Relaxed structures: Al0.8125Ga0.1875As/GaAs0.4375Sb0.5625 on GaAs0.8125Sb0.1875(001)

Each layer is strained to the substrate's lattice, and an alloy is one quasirandom cell.

Bulk Al0.8125Ga0.1875As, strained in its (001) plane (Al0.8125Ga0.1875As), relaxed in r2SCAN+rVV10:
{"group": "C2", "cell": {"a": 11.474, "b": 11.474, "c": 11.183, "beta": 90.0}, "sites": [["Al", "2a", 0, 0.2501, 0], ["Al", "2b", 0, 0.2501, 0.5], ["Al", "2b", 0, 0.7499, 0.5], ["Al", "4c", 0.0001, 0, 0.75], ["Al", "4c", 0.2499, 0.5, 0.5], ["Al", "4c", 0.2499, 0.5, 0.0003], ["Al", "4c", 0.25, 0.7499, 0.2498], ["Al", "4c", 0.25, 0.7502, 0.7498], ["As", "4c", 0.125, 0.875, 0.6248], ["As", "4c", 0.125, 0.1251, 0.8751], ["As", "4c", 0.1251, 0.3748, 0.1249], ["As", "4c", 0.1251, 0.125, 0.375], ["As", "4c", 0.1251, 0.6251, 0.3752], ["As", "4c", 0.1252, 0.8751, 0.1251], ["As", "4c", 0.1252, 0.3749, 0.6249], ["As", "4c", 0.1253, 0.625, 0.875], ["Ga", "2a", 0, 0.7499, 0], ["Ga", "4c", 0.0001, 0.5001, 0.2499]]}

Bulk GaAs0.4375Sb0.5625, strained in its (001) plane (7 As, 16 Ga and 9 Sb atoms), relaxed in r2SCAN+rVV10:
32
Lattice="8.1133 0 0 0 8.1133 0 0 0 12.1082" pbc="T T T"
Ga 0.023 4.059 0.571
Ga 0.092 0.007 0.656
Ga 4.046 3.941 0.674
Ga 3.953 0.105 0.758
As 1.989 0.048 2.208
Sb 6.111 0.036 2.23
Sb 1.999 4.03 2.219
Sb 6.124 4.017 2.223
Ga 2.026 6.191 3.639
Ga 1.933 1.945 3.758
Ga 6.078 6.083 3.785
Ga 6.202 2.025 3.9
As 0.066 2.008 5.326
Sb 4.015 2.013 5.328
Sb 0.051 6.097 5.312
Sb 3.997 6.102 5.322
Ga 0.091 0.097 6.832
Ga 0.107 3.951 6.81
Ga 3.955 0 6.947
Ga 3.939 4.057 6.922
As 1.985 0.028 8.376
Sb 6.115 0.032 8.371
As 1.986 4.024 8.376
Sb 6.114 4.023 8.373
Ga 1.937 6.084 9.74
Ga 2.015 2.026 9.836
Ga 6.203 6.098 9.919
Ga 6.08 2.012 10.019
As 0.042 2.014 11.325
As 4.002 2.003 11.324
As 0.065 6.105 11.322
Sb 4.021 6.098 11.329

A superlattice of the two layers (19 Al, 33 As, 29 Ga and 15 Sb atoms), relaxed in r2SCAN:
96
Lattice="8.1133 0 0 0 8.1133 0 0 0 34.9523" pbc="T T T"
Al 8.11 0.074 0.707
Al 0.02 3.975 0.67
Ga 4.03 4.055 0.726
Al 4.062 0.004 0.806
As 2.005 0.012 2.138
As 6.109 0.015 2.14
As 2.007 4.041 2.124
As 6.096 4.041 2.081
Al 2.026 2.032 3.533
Al 6.084 2.044 3.523
Al 2.01 6.077 3.503
Ga 6.106 6.068 3.496
As 4.058 2.028 4.907
As 8.109 2.033 4.915
As 0.002 6.079 4.916
As 4.058 6.083 4.876
Al 8.109 0 6.298
Ga 4.057 4.063 6.29
Al 8.111 4.056 6.302
Al 4.06 8.106 6.289
As 2.027 4.058 7.687
As 6.083 4.058 7.689
As 2.031 8.109 7.683
As 6.081 8.11 7.687
Al 2.029 2.03 9.074
Al 6.082 2.029 9.074
Al 2.029 6.081 9.076
Al 6.082 6.082 9.076
As 4.057 2.029 10.462
As 8.11 2.033 10.467
As 4.056 6.084 10.461
As 8.111 6.079 10.461
Al 0.001 8.107 11.848
Al 4.053 8.111 11.847
Ga 4.062 4.058 11.861
Al 8.106 4.062 11.864
As 6.081 0 13.225
As 2.028 4.059 13.249
As 2.03 8.108 13.235
As 6.082 4.059 13.275
Al 2.027 2.023 14.619
Al 6.082 2.004 14.638
Al 2.042 6.088 14.633
Ga 6.07 6.112 14.653
As 0.006 2.006 16.006
As 4.046 2.001 16.009
As 0.009 6.107 16.01
As 4.047 6.104 16.061
Ga 4.069 4.026 17.389
Ga 8.1 4.059 17.353
Ga 0.06 8.112 17.448
Ga 3.989 0.025 17.482
As 2.009 0.03 18.928
Sb 2.012 4.046 18.934
Sb 6.098 0.019 19.015
Sb 6.103 4.029 18.995
Ga 2.024 6.191 20.378
Ga 1.966 1.946 20.463
Ga 6.19 2.028 20.649
Ga 6.079 6.076 20.563
As 0.084 2.011 22.033
Sb 4.014 2.015 22.073
Sb 0.061 6.094 22.057
Sb 3.986 6.1 22.069
Ga 0.11 3.944 23.537
Ga 0.096 0.106 23.552
Ga 3.952 0.001 23.681
Ga 3.935 4.056 23.661
As 1.984 0.032 25.099
Sb 6.119 0.035 25.093
As 1.983 4.023 25.103
Sb 6.116 4.026 25.097
Ga 1.944 6.086 26.454
Ga 2.016 2.025 26.55
Ga 6.209 6.102 26.644
Ga 6.083 2.014 26.738
As 0.05 2.014 28.034
As 3.997 2.002 28.031
As 0.077 6.109 28.034
Sb 4.019 6.099 28.048
Ga 0.039 4.06 29.38
Ga 0.1 0.01 29.472
Ga 4.032 3.934 29.49
Ga 3.939 0.112 29.578
Sb 6.111 0.041 31.013
As 1.983 0.058 31.043
Sb 6.128 4.01 30.999
Sb 1.996 4.03 31.053
Ga 6.077 6.078 32.534
Ga 2.026 6.197 32.468
Ga 1.918 1.951 32.608
Ga 6.219 2.028 32.672
Sb 4.053 2.003 34.106
Sb 0.014 6.1 34.092
Sb 4.035 6.114 34.103
As 0.026 2.007 34.168
